Relaxed structures: AuPd on amorphous HfO2

The learned potential PET-MAD made the oxide and the electrode by melting and quenching. DFT then relaxed the atoms toward forces of 0.1 eV/Å.

A periodic stack of oxide and electrode (Au39Hf42O84Pd38), relaxed in r2SCAN:
203
Lattice="10.5 0 0 0 10.5 0 0 0 27.6185" pbc="T T T"
Hf 3.874 5.443 0.04
O 8.843 2.841 0.096
Hf 5.404 10.416 0.277
O 6.886 8.966 0.819
O 1.179 1.987 0.92
Hf 6.837 6.808 0.915
O 0.083 7.521 1.09
O 8.928 0.526 1.506
O 0.555 4.479 1.519
O 5.486 5.445 1.474
O 3.318 4.089 1.59
O 3.121 6.654 1.638
O 1.749 9.74 1.647
O 4.488 9.297 1.753
Hf 10.191 9.402 1.904
O 5.924 0.909 2.079
O 8.428 6.209 2.198
Hf 1.856 3.078 2.517
Hf 10.382 6.04 2.496
Hf 3.007 8.435 2.716
O 6.397 7.435 2.877
Hf 6.653 9.43 2.918
Hf 4.204 5.285 3.032
O 8.72 8.652 3.1
Hf 8.972 1.669 3.257
O 2.837 1.495 3.382
O 1.075 7.436 3.492
O 10.432 0.07 3.582
Hf 4.831 1.507 3.638
O 0.18 2.837 3.635
O 5.14 3.567 3.712
O 7.725 0.377 4.087
O 7.881 3.156 4.08
O 2.471 4.487 4.071
O 4.013 7.068 4.095
Hf 7.954 6.906 4.223
O 5.115 10.074 4.247
O 9.569 5.441 4.32
O 2.356 9.393 4.529
Hf 1.339 0.744 4.962
O 6.378 5.865 5.109
O 7.125 8.669 5.074
O 9.755 1.524 5.438
Hf 9.571 3.661 5.413
Hf 1.161 7.959 5.444
Hf 9.03 9.823 5.376
Hf 6.281 3.716 5.46
O 9.601 7.82 5.45
O 5.629 1.731 5.562
O 2.285 2.221 5.907
Hf 4.558 6.802 5.997
Hf 2.412 4.166 6.101
Hf 5.989 10.104 6.115
O 0.524 9.81 6.187
O 4.456 4.657 6.263
O 2.503 6.613 6.255
O 7.964 3.949 6.529
O 0.506 4.325 6.624
O 4.938 8.56 6.797
O 7.837 10.341 6.87
Pd 5.137 4.529 8.317
Pd 7.737 3.287 8.455
Pd 0.084 3.357 8.618
Au 5.361 1.702 8.773
Pd 7.986 0.476 8.87
Au 2.813 3.247 8.898
Au 0.31 0.533 9.147
Au 8.207 8.215 9.409
Pd 5.626 9.483 9.371
Pd 3.037 0.443 9.54
Pd 0.547 8.255 9.704
Au 8.648 5.456 9.843
Pd 5.939 6.74 9.886
Au 3.298 8.141 9.934
Au 0.976 5.42 10.164
Au 6.274 3.948 10.641
Pd 3.682 5.32 10.596
Au 8.938 2.431 10.653
Pd 1.217 2.444 10.935
Au 6.566 0.993 11.239
Au 9.235 10.069 11.245
Pd 4.033 2.425 11.258
Pd 1.519 10.006 11.515
Au 9.54 7.261 11.767
Pd 6.848 8.718 11.807
Pd 4.275 10.101 11.826
Pd 1.809 7.197 12.037
Pd 9.841 4.445 12.293
Pd 7.168 5.932 12.312
Au 4.57 7.289 12.318
Pd 2.118 4.34 12.638
Au 10.145 1.543 13.018
Pd 7.487 3.003 12.984
Au 4.894 4.379 13.048
Au 2.48 1.437 13.254
Pd 10.446 9.145 13.635
Au 7.78 0.162 13.67
Pd 5.211 1.555 13.722
Au 2.7 9.091 13.894
Au 0.224 6.386 14.143
Au 8.066 7.862 14.192
Pd 5.442 9.309 14.209
Pd 2.973 6.308 14.427
Au 8.302 5.018 14.671
Au 5.704 6.48 14.718
Au 0.432 3.529 14.756
Au 3.259 3.423 15.06
Au 0.842 0.532 15.378
Pd 8.605 2.153 15.389
Au 6.075 3.487 15.606
Pd 3.559 0.523 15.757
Pd 1.202 8.295 16.071
Au 9.043 9.825 16.121
Au 6.259 0.683 16.248
Au 4.029 8.214 16.324
Au 1.335 5.492 16.5
Pd 9.252 7.024 16.641
Pd 6.741 8.489 16.594
Pd 4.156 5.396 16.795
Pd 1.675 2.413 17.003
Au 9.013 4.252 17.227
Au 6.762 5.858 17.186
Pd 4.35 2.422 17.527
Au 8.182 1.629 18.041
Au 2.65 9.803 18.117
Au 0.142 0.345 18.395
Pd 2.657 7.079 18.426
Pd 6.441 3.595 18.564
Pd 0.174 8.253 18.606
Au 2.678 4.298 18.733
Pd 8.152 9.483 18.701
Au 5.194 8.596 18.839
Au 0.247 5.654 18.996
Au 10.485 2.944 19.058
Pd 8.305 6.824 19.163
Pd 2.425 1.659 19.445
Pd 4.981 5.748 19.387
O 5.889 1.642 20.489
Hf 4.561 3.068 20.65
O 8.518 10.219 20.794
O 5.848 8.925 21.074
O 7.88 6.615 21.265
O 0.412 5.062 21.369
Hf 6.689 0.17 21.507
O 5.111 6.382 21.452
O 3.115 1.789 21.586
Hf 1.41 3.354 21.608
O 3.147 4.353 21.573
Hf 10.26 10.337 21.727
O 0.063 1.812 22.026
O 1.716 9.733 22.032
O 5.57 3.855 22.312
Hf 9.401 5.892 22.322
Hf 6.466 7.54 22.389
O 10.064 8.209 22.429
Hf 4.201 5.428 22.948
O 7.514 1.4 22.966
O 8.828 4.003 22.95
Hf 3.261 0.288 23.051
O 5.208 0.291 23.103
Hf 1.484 8.032 23.232
O 2.423 6.276 23.374
O 7.276 9.287 23.374
Hf 7.038 3.252 23.465
O 1.216 3.391 23.62
O 9.855 0.085 23.677
O 8.101 6.821 23.874
O 3.199 8.907 23.942
O 5.154 6.999 24.019
Hf 10.05 2.177 24.114
O 0.029 6.106 24.063
Hf 9.056 8.687 24.395
O 3.632 4.258 24.544
Hf 6.654 0.396 24.737
O 2.839 1.26 24.672
O 5.712 2.299 24.941
Hf 1.594 4.991 24.911
O 0.642 8.577 24.9
O 7.205 4.499 25.035
O 8.241 2.047 25.22
O 10.072 3.893 25.403
Hf 8.892 5.697 25.525
Hf 4.157 8.025 25.571
O 8.204 9.972 25.715
Hf 3.839 2.638 25.761
O 5.327 9.678 25.897
O 0.262 1.516 26.151
O 2.691 6.508 26.152
O 9.218 7.585 26.154
O 2.24 3.767 26.581
Hf 7.029 3.379 26.69
O 0.348 5.669 26.678
O 2.539 9 26.742
Hf 0.758 7.703 26.791
O 5.064 3.829 27.021
Hf 8.941 0.81 27.055
O 6.792 1.209 27.088
O 5.173 6.959 27.054
O 3.727 1.093 27.337
Hf 0.268 3.501 27.333
O 7.758 5.357 27.27
Hf 1.827 0.279 27.428
O 10.429 9.778 27.438

A periodic stack of oxide and electrode (Au39Hf42O84Pd38), relaxed in r2SCAN:
203
Lattice="10.5 0 0 0 10.5 0 0 0 27.1046" pbc="T T T"
Hf 7.706 6.601 -0.002
O 0.912 0.832 0.081
O 6.619 8.727 0.152
Hf 5.43 2.952 0.319
O 9.2 8.131 0.41
Hf 7.776 10.379 0.372
O 4.62 1.085 0.613
O 7.21 1.786 0.72
Hf 2.568 7.268 1.027
O 1.13 5.491 1.052
O 3.888 8.878 1.152
O 9.574 2.793 1.667
O 3.903 3.296 1.697
O 9.45 10.349 1.706
O 2.407 0.592 1.934
O 6.873 6.706 1.894
Hf 0.455 1.232 2.007
O 6.234 3.873 2.008
Hf 5.588 8.276 1.962
O 4.155 6.428 2.094
O 1.336 8.164 2.233
O 6.88 9.845 2.236
Hf 10.396 4.539 2.44
O 9.418 6.413 2.407
Hf 9.93 8.403 2.401
Hf 7.688 2.595 2.623
Hf 4.079 1.39 2.667
O 1.179 2.987 3.023
Hf 4.488 4.697 3.057
O 6.055 1.426 3.442
O 8.495 4.31 3.436
Hf 7.77 6.2 3.674
O 0.49 0.235 3.914
O 8.491 8.389 3.937
O 8.521 1.313 4.054
O 5.796 8.379 4.074
O 3.715 0.014 4.179
O 3.782 2.696 4.237
O 2.935 5.097 4.297
Hf 7.101 10.247 4.252
O 0.349 5.122 4.392
O 6.021 5.187 4.367
O 0.527 8.007 4.555
Hf 1.846 3.305 4.918
Hf 1.975 9.705 5.014
O 3.053 7.883 5.109
Hf 1.716 6.375 5.345
Hf 9.924 0.928 5.536
O 10.335 2.877 5.627
O 8.464 6.364 5.567
O 2.103 1.436 5.743
O 5.788 10.393 5.849
Hf 4.216 1.273 5.899
Hf 9.483 8.204 5.863
Hf 4.821 8.497 5.873
O 8.451 10.027 5.877
Hf 9.739 4.738 6.273
O 5.155 3.015 6.405
O 7.908 3.962 6.448
Hf 6.109 4.724 6.379
O 0.433 9.77 6.394
O 1.628 4.599 6.522
O 5.435 6.733 6.551
O 3.379 9.864 6.625
O 0.185 6.691 6.706
Pd 5.238 7.313 8.627
Pd 8.649 0.424 8.68
Au 0.861 1.196 8.712
Pd 9.298 3.198 8.698
Pd 1.707 3.956 8.66
Au 7.998 8.161 8.718
Pd 0.206 8.908 8.702
Pd 3.032 9.544 8.699
Pd 5.909 10.188 8.672
Au 3.715 1.772 8.774
Pd 6.444 2.471 8.756
Pd 2.431 6.719 8.763
Au 4.421 4.61 8.852
Au 7.261 5.284 8.932
Au 10.038 5.953 8.912
Pd 0.407 2.724 10.946
Au 1.825 8.245 10.946
Au 4.681 8.887 10.867
Au 2.471 0.543 11.024
Pd 5.333 1.178 11
Au 8.1 1.901 10.965
Pd 3.16 3.35 11.036
Pd 1.215 5.429 11.039
Pd 9.567 7.641 11.016
Pd 7.414 9.645 11.006
Pd 10.163 10.369 11.005
Au 6.012 3.998 11.137
Pd 8.892 4.72 11.09
Pd 3.901 6.174 11.052
Pd 6.731 6.877 11.076
Pd 3.03 9.384 13.241
Au 5.832 10.082 13.249
Pd 8.611 0.235 13.269
Pd 0.888 0.96 13.256
Au 3.73 1.688 13.276
Pd 6.527 2.35 13.29
Au 9.315 3.032 13.275
Au 1.581 3.773 13.287
Pd 4.376 4.492 13.305
Pd 7.23 5.157 13.33
Au 10.052 5.882 13.283
Pd 2.304 6.583 13.275
Au 5.107 7.249 13.301
Au 7.941 7.962 13.3
Au 0.262 8.711 13.3
Pd 6.942 0.71 15.53
Au 9.784 1.284 15.543
Au 3.392 7.715 15.513
Au 2.051 2.055 15.565
Au 4.931 2.814 15.58
Au 7.744 3.406 15.612
Au 2.77 4.879 15.603
Au 5.621 5.585 15.61
Au 8.461 6.226 15.628
Pd 0.698 6.921 15.58
Pd 9.128 9.007 15.579
Pd 1.395 9.757 15.573
Au 4.224 10.445 15.607
Pd 10.466 4.093 15.668
Au 6.334 8.447 15.655
Au 8.381 0.021 17.73
Au 0.947 0.793 17.877
Au 3.744 1.535 17.934
Pd 6.451 2.12 17.916
Pd 9.302 2.734 17.947
Pd 4.371 4.32 17.913
Au 4.821 7.135 17.855
Au 0.112 8.301 17.89
Au 1.548 3.604 17.987
Au 7.207 4.782 17.967
Pd 9.906 5.536 18.006
Au 2.13 6.333 17.983
Au 7.827 7.702 18.006
Au 2.868 9.207 17.958
Pd 5.663 9.886 18.023
Pd 6.294 6.376 19.841
Pd 9.976 10.077 19.76
O 9.162 2.371 20.058
O 6.722 10.044 20.192
O 1.862 2.302 20.522
Hf 8.635 4.484 20.476
O 5.493 2.171 20.663
Hf 7.476 1.331 20.847
Hf 3.608 1.476 20.89
O 4.842 7.613 21.101
O 5.12 4.966 21.239
O 7.866 6.111 21.342
O 0.704 0 21.424
O 2.253 5.56 21.396
O 10.31 4.196 21.532
O 3.842 10.176 21.518
Hf 0.217 2.04 21.574
O 7.47 3.372 21.604
Hf 5.616 9.348 21.661
O 10.089 7.244 22.021
Hf 3.886 6.25 22.182
O 8.929 1.153 22.378
Hf 5.59 3.451 22.392
O 6.479 0.607 22.58
Hf 0.716 5.672 22.607
Hf 0.491 8.98 22.618
O 3.833 2.299 22.707
O 2.076 7.694 22.943
Hf 8.196 7.016 23.134
O 6.526 8.377 23.266
O 1.073 2.175 23.427
O 4.185 4.569 23.547
O 9.197 8.891 23.614
O 9.318 5.368 23.776
O 6.725 5.456 23.946
Hf 7.743 1.048 24.11
O 6.695 2.789 24.186
O 1.71 4.882 24.175
O 4.337 7.092 24.172
Hf 2.789 3.065 24.357
O 0.957 9.721 24.488
O 9.143 2.449 24.88
Hf 8.141 4.201 24.923
Hf 2.549 7.94 24.945
O 0.531 7.06 25.071
Hf 5.088 5.354 25.211
Hf 5.851 8.583 25.244
Hf 0.432 1.414 25.321
O 8.048 7.535 25.312
O 2.651 1.297 25.405
O 3.99 9.328 25.511
O 6.726 10.441 25.474
Hf 9.886 8.649 25.576
O 9.23 0.102 25.867
O 1.058 3.283 25.941
O 4.201 3.622 25.927
Hf 0.826 5.238 26.108
O 2.785 6.317 26.259
O 6.692 4.51 26.445
O 5.711 6.834 26.387
O 9.221 5.232 26.512
O 1.76 8.72 26.756
Hf 2.899 0.03 27.012

A periodic stack of oxide and electrode (Au39Hf42O84Pd38), relaxed in r2SCAN:
203
Lattice="10.5 0 0 0 10.5 0 0 0 27.0032" pbc="T T T"
Hf 2.796 6.999 0.002
Hf 2.52 10.094 0.027
O 0.664 0.588 0.177
O 5.803 0.788 0.369
Hf 0.605 4.499 0.466
O 9.199 5.588 0.837
Hf 6.476 9.471 0.889
O 7.666 2.446 1.144
O 6.586 5.272 1.14
O 7.372 7.695 1.408
O 4.435 2.8 1.525
O 9.953 3.206 1.455
O 1.369 6.216 1.508
Hf 9.736 1.146 1.578
O 4.038 6.312 1.599
O 2.435 8.664 1.582
O 3.236 0.48 1.77
O 2.11 3.808 1.957
Hf 8.216 4.295 2.08
Hf 5.996 1.725 2.238
Hf 0.538 7.997 2.2
O 9.829 9.598 2.176
O 5.114 8.783 2.257
O 7.277 0.009 2.448
Hf 5.839 6.823 2.503
O 0.889 1.412 2.7
Hf 2.851 2.14 2.963
Hf 2.868 5.373 3.046
Hf 3.444 9.508 3.263
O 6.971 2.953 3.559
O 6.891 5.424 3.565
O 9.15 1.181 3.718
O 9.386 4.779 3.73
O 4.823 0.985 3.769
O 9.783 7.528 3.783
O 1.798 8.269 3.799
Hf 8.483 9.54 3.868
O 3.929 3.81 4.093
O 4.408 6.522 4.108
O 7.254 7.981 4.082
O 2.439 0.411 4.325
O 1.5 5.695 4.476
Hf 0.532 1.023 4.715
O 1.627 2.943 4.683
Hf 8.231 6.331 4.85
O 10.225 9.635 5.149
Hf 7.981 2.182 5.204
Hf 5.938 4.439 5.186
O 4.551 9.105 5.187
O 7.237 0.212 5.254
Hf 0.12 4.41 5.351
Hf 0.741 7.752 5.461
Hf 5.233 0.481 5.728
O 7.904 4.27 5.734
O 9.915 2.472 5.793
O 6.04 2.496 5.954
O 6.452 6.374 5.984
Hf 4.55 7.184 6.007
Hf 3.039 3.513 6.138
O 9.924 6.27 6.067
O 2.527 7.378 6.34
O 3.67 1.635 6.424
O 4.34 5.031 6.379
O 1.419 4.294 6.974
Pd 1.758 0.768 7.163
Pd 9.691 1.5 7.754
Pd 2.702 8.827 7.921
Pd 6.845 1.882 7.958
Au 0 9.342 8.328
Pd 2.213 6.029 8.448
Pd 4.164 2.207 8.543
Au 7.753 9.78 8.638
Pd 1.513 3.058 8.786
Au 4.996 10.095 8.783
Au 10.012 6.566 8.921
Au 7.25 6.95 9.263
Au 9.389 3.68 9.365
Au 4.437 7.36 9.563
Au 2.124 0.265 9.757
Pd 6.727 4.114 9.779
Au 3.966 4.501 10.128
Pd 9.534 0.815 10.203
Pd 1.673 7.931 10.292
Au 6.738 1.304 10.531
Pd 9.238 8.507 10.687
Au 1.22 5.071 10.764
Pd 3.942 1.778 11.096
Au 6.377 8.988 11.094
Pd 8.83 5.612 11.236
Au 1.083 2.299 11.363
Au 6.005 6.107 11.649
Pd 3.632 9.424 11.62
Pd 8.674 2.809 11.881
Au 0.758 9.912 12.035
Pd 3.274 6.605 12.129
Au 5.846 3.345 12.264
Pd 8.398 10.458 12.489
Au 0.421 7.081 12.59
Pd 2.968 3.835 12.733
Pd 5.59 0.474 12.924
Au 8.085 7.632 13.027
Pd 0.142 4.284 13.18
Pd 2.732 0.937 13.361
Pd 5.233 8.113 13.492
Au 7.828 4.76 13.676
Au 10.385 1.492 13.775
Pd 2.381 8.588 13.966
Pd 4.923 5.319 14.092
Pd 7.578 1.999 14.23
Pd 10.085 9.126 14.392
Pd 2.097 5.776 14.521
Au 4.683 2.546 14.616
Au 7.263 9.661 14.845
Au 9.827 6.3 15.035
Pd 1.849 3.006 15.096
Au 4.38 10.13 15.252
Au 6.935 6.782 15.429
Pd 9.547 3.488 15.578
Au 1.507 0.099 15.804
Au 4.017 7.302 15.847
Pd 9.288 0.654 16.149
Pd 6.639 3.993 16.101
Au 1.168 7.828 16.542
Au 6.397 1.283 16.594
Au 3.823 4.52 16.551
Pd 8.955 8.352 16.743
Au 3.557 1.747 16.999
Au 0.932 5.004 17.031
Au 6.062 8.714 17.265
Pd 0.749 2.225 17.462
Au 8.653 5.438 17.5
Pd 3.232 9.3 17.648
Au 8.473 2.653 17.933
Au 5.909 5.96 17.912
Pd 0.277 10.061 18.288
Au 3.074 6.546 18.371
Au 8.036 10.4 18.488
Pd 2.546 3.728 18.848
Au 5.261 0.281 18.895
Pd 7.919 7.656 19.039
Pd 2.625 0.865 19.287
O 0.473 9.88 20.447
O 3.951 3.862 20.486
O 0.636 6.399 20.507
O 3.364 7.461 20.567
O 6.14 6.089 20.697
O 0.942 2.756 20.751
Hf 4.555 2.061 20.914
O 6.568 2.539 20.91
O 9.074 4.515 21.034
O 8.622 8.111 21.178
O 5.659 9.354 21.242
Hf 0.13 8.059 21.333
Hf 0.521 4.607 21.366
Hf 4.047 5.727 21.412
Hf 7.19 4.491 21.463
O 3.021 0.652 21.64
Hf 0.619 1.042 21.616
Hf 6.767 7.774 21.792
Hf 3.718 9.047 21.761
O 9.187 1.089 22.132
O 2.391 5.202 22.454
Hf 7.291 1.481 22.603
O 5.296 4.615 22.649
O 1.717 8.839 22.573
O 4.693 7.321 22.748
O 5.08 1.63 22.842
O 7.591 5.894 23.012
O 7.512 3.274 23.283
O 10.315 7.303 23.27
O 0.163 4.448 23.377
O 1.353 1.623 23.472
O 6.871 8.545 23.665
O 4.171 9.697 23.742
Hf 3.357 1.123 23.924
Hf 9.331 5.76 24.237
Hf 6.199 4.562 24.4
O 7.203 0.627 24.46
O 3.426 3.326 24.462
Hf 2.001 4.828 24.458
Hf 1.065 8.444 24.507
O 10.018 9.917 24.565
Hf 5.026 8.083 24.668
O 2.629 6.927 24.817
O 1.976 10.225 25
Hf 8.175 9.322 25.053
Hf 0.375 1.34 25.299
O 5.632 6.196 25.415
O 7.956 4.877 25.472
O 8.873 7.412 25.484
O 0.39 5.513 25.655
O 9.178 2.146 25.767
O 5.741 3.142 25.827
O 3.536 1.212 26.026
O 1.355 3.043 26.092
O 6.543 8.451 26.12
Hf 7.278 1.748 26.201
O 3.966 8.616 26.44
O 2.862 4.983 26.512
Hf 3.777 3.117 26.561
O 1.188 8.292 26.608
Hf 7.493 6.454 26.743
O 8.191 10.38 26.857

A periodic stack of oxide and electrode (Au39Hf42O84Pd38), relaxed in r2SCAN:
203
Lattice="10.5 0 0 0 10.5 0 0 0 27.1279" pbc="T T T"
O 9.794 0.426 0.036
O 4.967 0.734 0.115
Hf 3.309 2.165 0.061
Hf 3.12 7.382 0.129
O 1.339 1.702 0.504
Hf 7.326 7.554 0.452
O 7.432 0.128 0.792
O 9.024 6.221 0.809
O 2.959 9.296 0.879
O 4.164 5.873 0.981
O 9.109 3.165 1.067
O 1.334 6.743 1.228
O 4.935 3.177 1.304
Hf 6.906 2.024 1.431
O 6.659 5.663 1.425
O 5.471 8.143 1.439
Hf 4.708 10.015 1.695
Hf 9.159 9.974 1.936
O 3.178 1.32 2.033
O 0.724 10.024 2.021
Hf 8.533 4.825 2.128
O 7.978 8.311 2.332
O 2.425 4.104 2.484
O 5.653 1.042 2.817
Hf 5.267 6.274 2.838
O 8.464 1.074 2.872
O 7.228 3.425 2.858
Hf 3.922 3.04 3.094
Hf 1.62 5.852 3.06
O 10.256 4.815 3.273
O 3.345 6.881 3.292
Hf 1.928 0.426 3.456
O 3.846 9.771 3.546
O 7.507 5.882 3.823
O 5.065 4.521 3.968
O 9.39 9.426 4.08
O 0.584 1.674 4.189
O 5.529 7.655 4.309
Hf 7.518 8.057 4.28
O 3.456 1.72 4.559
Hf 0.188 3.515 4.773
O 1.188 7.078 4.78
O 6.912 9.959 4.815
Hf 5.102 0.513 4.886
Hf 8.39 0.893 4.873
Hf 6.919 3.975 4.856
Hf 3.382 8.2 4.928
O 1.912 4.573 5.021
O 1.72 9.578 5.003
O 8.761 2.964 5.057
O 6.456 2.003 5.276
Hf 10.452 8.869 5.746
O 8.6 7.673 5.914
O 4.379 9.584 6.075
O 10.156 4.885 6.297
O 9.518 0.048 6.379
O 3.338 6.901 6.444
O 7.274 5.08 6.5
Hf 1.641 5.877 6.546
Hf 8.864 6.089 7.132
O 0.21 7.329 7.165
Au 4.505 2.35 7.606
Pd 1.822 2.908 7.814
Pd 4.063 10.11 8.048
Pd 9.653 3.34 8.062
Pd 1.403 0.131 8.277
Pd 6.704 3.886 8.293
Pd 9.197 0.679 8.377
Pd 3.889 7.313 8.51
Pd 6.482 0.97 8.805
Pd 3.691 4.611 8.922
Pd 1.257 7.936 8.871
Pd 0.924 5.076 9.24
Au 6.09 8.729 9.342
Au 8.603 5.398 9.686
Pd 3.221 1.534 9.791
Pd 0.485 2.063 10.038
Pd 5.795 5.926 9.959
Pd 8.234 2.49 10.224
Pd 2.966 9.262 10.351
Pd 5.441 3.024 10.471
Au 0.077 9.753 10.514
Pd 7.925 10.235 10.729
Au 2.702 6.484 10.83
Pd 5.166 0.199 11.106
Pd 10.431 6.961 11.092
Au 7.715 7.498 11.248
Au 2.4 3.664 11.281
Au 10.128 4.116 11.689
Pd 4.907 7.842 11.75
Au 7.297 4.51 11.989
Au 1.995 0.74 12.051
Au 4.564 4.968 12.35
Au 9.673 1.259 12.36
Au 6.927 1.73 12.584
Au 1.665 8.402 12.72
Pd 4.222 2.176 12.892
Pd 9.43 8.968 12.933
Pd 1.455 5.63 13.242
Au 6.733 9.445 13.188
Au 9.193 6.152 13.466
Au 3.979 9.839 13.48
Au 1.145 2.84 13.776
Au 6.458 6.606 13.774
Au 3.702 6.968 14.146
Au 8.792 3.295 14.21
Au 6.032 3.672 14.54
Au 0.692 10.489 14.49
Pd 8.426 0.541 14.794
Pd 3.367 4.139 14.752
Pd 5.731 0.942 15.027
Au 0.357 7.525 15.185
Au 3.048 1.374 15.267
Pd 8.176 8.208 15.307
Pd 0.203 4.733 15.605
Pd 5.475 8.608 15.583
Pd 2.656 8.934 15.752
Au 8.032 5.436 15.945
Pd 5.278 5.736 16.176
Au 10.2 2.081 16.367
Pd 2.433 6.027 16.361
Au 7.396 2.492 16.749
Au 9.777 9.741 16.863
Au 2.139 3.288 17.108
Au 7.121 10.25 17.195
Pd 4.323 10.488 17.22
Au 1.64 0.34 17.561
Au 6.985 7.459 17.733
Au 4.077 7.584 17.862
Au 1.207 8.006 17.911
Au 9.825 5.734 18.138
Au 4.459 4.272 18.279
Au 7.15 4.759 18.431
Pd 5.597 1.716 18.681
Pd 2.002 5.491 18.843
Pd 5.577 9.396 19.22
Au 2.827 1.918 19.402
Pd 0.451 3.388 19.355
O 9.494 1.87 19.755
O 0.218 8.961 19.904
Hf 0.106 0.35 20.409
O 5.782 2.161 20.74
O 7.866 4.032 20.785
O 3.846 8.267 20.838
Hf 7.763 2.104 20.86
O 1.779 6.035 20.899
Hf 0.07 7.255 20.983
O 5.843 5.972 21.219
Hf 3.941 6.336 21.346
O 8.516 7.568 21.267
O 6.282 9.802 21.261
O 3.46 4.247 21.433
O 8.933 0.12 21.538
O 3.382 0.892 21.492
Hf 1.395 4.155 21.843
Hf 7.688 5.699 21.931
O 9.911 5.503 21.981
Hf 4.377 9.718 22.046
O 0.844 0.801 22.214
Hf 4.449 2.619 22.169
O 0.767 8.074 22.547
Hf 7.634 9 22.471
O 7.852 2.018 22.867
O 10.49 3.172 23.102
O 2.625 2.919 23.346
O 3.77 6.85 23.27
Hf 9.688 1.191 23.413
O 7.148 7.173 23.353
O 5.546 3.531 23.494
O 1.571 5.34 23.517
O 2.824 9.409 23.535
O 5.647 9.151 23.631
Hf 2.294 0.86 23.723
O 4.449 0.971 23.67
O 7.991 4.636 23.774
O 8.681 9.907 24.023
Hf 9.936 4.964 24.062
Hf 1.857 7.594 24.108
Hf 7.043 2.865 24.622
O 10.276 6.884 24.664
Hf 5.618 7.259 24.696
O 0.631 0.708 24.881
Hf 2.953 4.462 24.875
O 6.65 0.921 25.21
O 8.992 2.085 25.23
Hf 4.943 10.314 25.305
O 4.565 5.636 25.361
O 4.141 8.326 25.739
O 2.96 0.591 25.817
O 2.125 6.195 25.848
O 4.357 3.295 25.909
O 6.645 8.863 26.005
Hf 8.205 10.265 25.974
O 1.85 3.388 26.086
O 10.14 4.688 26.058
O 6.756 6.276 26.115
O 1.319 8.465 26.054
Hf 10.336 2.695 26.692
O 6.918 3.272 26.695
Hf 0.009 6.754 26.661
Hf 5.516 4.753 26.955
O 9.098 8.51 26.973
Hf 1.277 10.27 27.013
